Relaxed structures: P63/mmc Ru(0001) on Cmcm FeAl6(111)

15 cells of Ru(0001) on 2 of FeAl6(111), with [2-750] along [1-10]; the film is strained by +3.0% and −0.7% in the plane and −0.4% along its normal. The learned potential PET-MAD placed the film on the substrate, for up to three pairs of terminations. DFT then relaxed up to 6 Å on each side of the interface, with the rest of the substrate held and the rest of the film rigid, and the same atoms of each slab alone.

The strained slab of P63/mmc Ru(0001) alone (Ru90), relaxed in r2SCAN+rVV10:
90
Lattice="9.7531 0 0 0.6899 9.9193 0 0 0 24" pbc="T T F"
Ru 9.14 0.037 6.789
Ru 2.034 0.698 6.789
Ru 4.681 1.359 6.789
Ru 7.328 2.021 6.789
Ru 0.221 2.682 6.789
Ru 2.868 3.343 6.789
Ru 5.515 4.005 6.789
Ru 8.162 4.666 6.789
Ru 1.056 5.327 6.789
Ru 3.702 5.988 6.789
Ru 6.349 6.65 6.789
Ru 8.996 7.311 6.789
Ru 1.89 7.972 6.789
Ru 4.537 8.633 6.789
Ru 7.183 9.295 6.789
Ru 3.534 0.254 8.814
Ru 6.181 0.915 8.814
Ru 8.827 1.576 8.814
Ru 1.721 2.238 8.814
Ru 4.368 2.899 8.814
Ru 7.015 3.56 8.814
Ru 9.661 4.221 8.814
Ru 2.555 4.883 8.814
Ru 5.202 5.544 8.814
Ru 7.849 6.205 8.814
Ru 0.743 6.867 8.814
Ru 3.389 7.528 8.814
Ru 6.036 8.189 8.814
Ru 8.683 8.851 8.814
Ru 1.577 9.512 8.814
Ru 9.149 0.041 10.928
Ru 2.043 0.702 10.928
Ru 4.689 1.363 10.928
Ru 7.336 2.025 10.928
Ru 0.23 2.686 10.928
Ru 2.877 3.347 10.928
Ru 5.524 4.009 10.928
Ru 8.17 4.67 10.928
Ru 1.064 5.331 10.928
Ru 3.711 5.992 10.928
Ru 6.358 6.654 10.928
Ru 9.005 7.315 10.928
Ru 1.898 7.976 10.928
Ru 4.545 8.638 10.928
Ru 7.192 9.299 10.928
Ru 3.537 0.255 13.052
Ru 6.184 0.916 13.052
Ru 8.831 1.577 13.052
Ru 1.725 2.238 13.052
Ru 4.371 2.9 13.052
Ru 7.018 3.561 13.052
Ru 9.665 4.222 13.052
Ru 2.559 4.883 13.052
Ru 5.206 5.545 13.052
Ru 7.852 6.206 13.052
Ru 0.746 6.867 13.052
Ru 3.393 7.529 13.052
Ru 6.04 8.19 13.052
Ru 8.687 8.851 13.052
Ru 1.58 9.512 13.052
Ru 9.143 0.031 15.193
Ru 2.037 0.693 15.193
Ru 4.684 1.354 15.193
Ru 7.331 2.015 15.193
Ru 0.225 2.676 15.193
Ru 2.871 3.338 15.193
Ru 5.518 3.999 15.193
Ru 8.165 4.66 15.193
Ru 1.059 5.322 15.193
Ru 3.706 5.983 15.193
Ru 6.352 6.644 15.193
Ru 8.999 7.305 15.193
Ru 1.893 7.967 15.193
Ru 4.54 8.628 15.193
Ru 7.186 9.289 15.193
Ru 3.545 0.258 17.234
Ru 6.192 0.919 17.234
Ru 8.838 1.581 17.234
Ru 1.732 2.242 17.234
Ru 4.379 2.903 17.234
Ru 7.026 3.565 17.234
Ru 9.673 4.226 17.234
Ru 2.566 4.887 17.234
Ru 5.213 5.548 17.234
Ru 7.86 6.21 17.234
Ru 0.754 6.871 17.234
Ru 3.401 7.532 17.234
Ru 6.047 8.194 17.234
Ru 8.694 8.855 17.234
Ru 1.588 9.516 17.234
